Relaxed structures: Zr5Ge3O

One point defect at a time was put into Zr5Ge3O: O vacancy; Zr vacancy (8-fold site); Zr vacancy (17-fold site). The perfect cell has 36 atoms. Its lattice was held, and the atoms relaxed.

Zr5Ge3O (P63/mcm), relaxed in r2SCAN:
{"group": "P6_3/mcm", "cell": {"a": 8.002, "c": 5.622}, "sites": [["Ge", "6g", 0, 0.3998, 0.75], ["O", "2b", 0, 0, 0], ["Zr", "4d", "1/3", "2/3", 0], ["Zr", "6g", 0, 0.2411, 0.25]]}

Zr5Ge3O (P63/mcm), relaxed in PBEsol:
{"group": "P6_3/mcm", "cell": {"a": 7.937, "c": 5.566}, "sites": [["Ge", "6g", 0, 0.401, 0.75], ["O", "2b", 0, 0, 0], ["Zr", "4d", "1/3", "2/3", 0], ["Zr", "6g", 0, 0.2395, 0.25]]}

Zr5Ge3O (P63/mcm), relaxed in r2SCAN+D3(BJ)-ATM:
{"group": "P6_3/mcm", "cell": {"a": 7.979, "c": 5.601}, "sites": [["Ge", "6g", 0, 0.3998, 0.75], ["O", "2b", 0, 0, 0], ["Zr", "4d", "1/3", "2/3", 0], ["Zr", "6g", 0, 0.2412, 0.25]]}

A neutral O vacancy in Zr5Ge3O (P63/mcm), 36-atom cell, relaxed in r2SCAN:
{"group": "P-31m", "cell": {"a": 8.002, "c": 11.244}, "sites": [["Ge", "6k", 0, 0.3942, 0.8769], ["Ge", "6k", 0, 0.3999, 0.3752], ["O", "1b", 0, 0, 0.5], ["O", "2e", 0, 0, 0.2458], ["Zr", "2c", "1/3", "2/3", 0], ["Zr", "2d", "1/3", "2/3", 0.5], ["Zr", "4h", "1/3", "2/3", 0.2497], ["Zr", "6k", 0, 0.2411, 0.6257], ["Zr", "6k", 0, 0.2444, 0.1265]]}

A neutral O vacancy in Zr5Ge3O (P63/mcm), 36-atom cell, relaxed in PBEsol:
{"group": "P-31m", "cell": {"a": 7.937, "c": 11.133}, "sites": [["Ge", "6k", 0, 0.3949, 0.8769], ["Ge", "6k", 0, 0.4011, 0.3754], ["O", "1b", 0, 0, 0.5], ["O", "2e", 0, 0, 0.2453], ["Zr", "2c", "1/3", "2/3", 0], ["Zr", "2d", "1/3", "2/3", 0.5], ["Zr", "4h", "1/3", "2/3", 0.2498], ["Zr", "6k", 0, 0.2395, 0.6259], ["Zr", "6k", 0, 0.2436, 0.1266]]}

A neutral O vacancy in Zr5Ge3O (P63/mcm), 36-atom cell, relaxed in r2SCAN+D3(BJ)-ATM:
{"group": "P-31m", "cell": {"a": 7.979, "c": 11.202}, "sites": [["Ge", "6k", 0, 0.3942, 0.8769], ["Ge", "6k", 0, 0.4, 0.3753], ["O", "1b", 0, 0, 0.5], ["O", "2e", 0, 0, 0.2458], ["Zr", "2c", "1/3", "2/3", 0], ["Zr", "2d", "1/3", "2/3", 0.5], ["Zr", "4h", "1/3", "2/3", 0.2497], ["Zr", "6k", 0, 0.2412, 0.6257], ["Zr", "6k", 0, 0.2444, 0.1264]]}

A neutral Zr vacancy (8-fold site) in Zr5Ge3O (P63/mcm), 36-atom cell, relaxed in r2SCAN:
{"group": "P312", "cell": {"a": 8.002, "c": 11.244}, "sites": [["Ge", "6l", 0.0037, 0.4025, 0.3726], ["Ge", "6l", 0.004, 0.4034, 0.8808], ["O", "1a", 0, 0, 0], ["O", "1b", 0, 0, 0.5], ["O", "2g", 0, 0, 0.2504], ["Zr", "1d", "1/3", "2/3", 0.5], ["Zr", "1e", "2/3", "1/3", 0], ["Zr", "1f", "2/3", "1/3", 0.5], ["Zr", "2h", "1/3", "2/3", 0.2346], ["Zr", "2i", "2/3", "1/3", 0.2504], ["Zr", "6l", 0.2413, 0.003, 0.1256], ["Zr", "6l", 0.2421, 0.0015, 0.6247]]}

A neutral Zr vacancy (8-fold site) in Zr5Ge3O (P63/mcm), 36-atom cell, relaxed in PBEsol:
{"group": "P312", "cell": {"a": 7.937, "c": 11.133}, "sites": [["Ge", "6l", 0.0035, 0.4035, 0.3724], ["Ge", "6l", 0.0048, 0.4053, 0.8819], ["O", "1a", 0, 0, 0], ["O", "1b", 0, 0, 0.5], ["O", "2g", 0, 0, 0.251], ["Zr", "1d", "1/3", "2/3", 0.5], ["Zr", "1e", "2/3", "1/3", 0], ["Zr", "1f", "2/3", "1/3", 0.5], ["Zr", "2h", "1/3", "2/3", 0.2351], ["Zr", "2i", "2/3", "1/3", 0.25], ["Zr", "6l", 0.2396, 0.0033, 0.1261], ["Zr", "6l", 0.2407, 0.0013, 0.6248]]}

A neutral Zr vacancy (8-fold site) in Zr5Ge3O (P63/mcm), 36-atom cell, relaxed in r2SCAN+D3(BJ)-ATM:
{"group": "P312", "cell": {"a": 7.979, "c": 11.202}, "sites": [["Ge", "6l", 0.0037, 0.4025, 0.3726], ["Ge", "6l", 0.0043, 0.4037, 0.8811], ["O", "1a", 0, 0, 0], ["O", "1b", 0, 0, 0.5], ["O", "2g", 0, 0, 0.2505], ["Zr", "1d", "1/3", "2/3", 0.5], ["Zr", "1e", "2/3", "1/3", 0], ["Zr", "1f", "2/3", "1/3", 0.5], ["Zr", "2h", "1/3", "2/3", 0.2345], ["Zr", "2i", "2/3", "1/3", 0.2502], ["Zr", "6l", 0.2414, 0.0031, 0.1256], ["Zr", "6l", 0.2422, 0.0014, 0.6247]]}

A neutral Zr vacancy (17-fold site) in Zr5Ge3O (P63/mcm), 36-atom cell, relaxed in r2SCAN:
{"group": "Amm2", "cell": {"a": 11.244, "b": 13.86, "c": 8.002}, "sites": [["Ge", "2a", 0, 0, 0.5991], ["Ge", "2b", 0.5, 0, 0.6044], ["Ge", "4c", 0.2458, 0, 0.3989], ["Ge", "4d", 0, 0.1997, 0.2009], ["Ge", "4e", 0.5, 0.1997, 0.2038], ["Ge", "8f", 0.2504, 0.2008, 0.7997], ["O", "4c", 0.1228, 0, 0.9999], ["O", "4c", 0.3648, 0, 0.984], ["Zr", "2a", 0, 0, 0.2428], ["Zr", "4c", 0.2489, 0, 0.7571], ["Zr", "4d", 0, 0.1201, 0.8799], ["Zr", "4e", 0.5, 0.1162, 0.8875], ["Zr", "8f", 0.1247, 0.1672, 0.5006], ["Zr", "8f", 0.2523, 0.1174, 0.1192], ["Zr", "8f", 0.375, 0.1652, 0.5031]]}

A neutral Zr vacancy (17-fold site) in Zr5Ge3O (P63/mcm), 36-atom cell, relaxed in PBEsol:
{"group": "Amm2", "cell": {"a": 11.133, "b": 13.747, "c": 7.937}, "sites": [["Ge", "2a", 0, 0, 0.6022], ["Ge", "2b", 0.5, 0, 0.598], ["Ge", "4c", 0.2531, 0, 0.4], ["Ge", "4d", 0, 0.1998, 0.2043], ["Ge", "4e", 0.5, 0.2002, 0.2012], ["Ge", "8f", 0.2499, 0.2012, 0.7992], ["O", "4c", 0.1343, 0, 0.9856], ["O", "4c", 0.3769, 0, 0], ["Zr", "2b", 0.5, 0, 0.2412], ["Zr", "4c", 0.2514, 0, 0.758], ["Zr", "4d", 0, 0.1157, 0.8876], ["Zr", "4e", 0.5, 0.1197, 0.8803], ["Zr", "8f", 0.1249, 0.1659, 0.5033], ["Zr", "8f", 0.2475, 0.117, 0.1186], ["Zr", "8f", 0.3752, 0.1671, 0.5003]]}

A neutral Zr vacancy (17-fold site) in Zr5Ge3O (P63/mcm), 36-atom cell, relaxed in r2SCAN+D3(BJ)-ATM:
{"group": "Amm2", "cell": {"a": 11.202, "b": 13.82, "c": 7.979}, "sites": [["Ge", "2a", 0, 0, 0.5989], ["Ge", "2b", 0.5, 0, 0.6039], ["Ge", "4c", 0.246, 0, 0.399], ["Ge", "4d", 0, 0.1997, 0.2009], ["Ge", "4e", 0.5, 0.1996, 0.2038], ["Ge", "8f", 0.2504, 0.2008, 0.7997], ["O", "4c", 0.1229, 0, 0.9998], ["O", "4c", 0.3651, 0, 0.9845], ["Zr", "2a", 0, 0, 0.2427], ["Zr", "4c", 0.2488, 0, 0.7571], ["Zr", "4d", 0, 0.1202, 0.8798], ["Zr", "4e", 0.5, 0.1163, 0.8874], ["Zr", "8f", 0.1248, 0.1672, 0.5006], ["Zr", "8f", 0.2524, 0.1174, 0.1194], ["Zr", "8f", 0.3751, 0.1653, 0.5031]]}
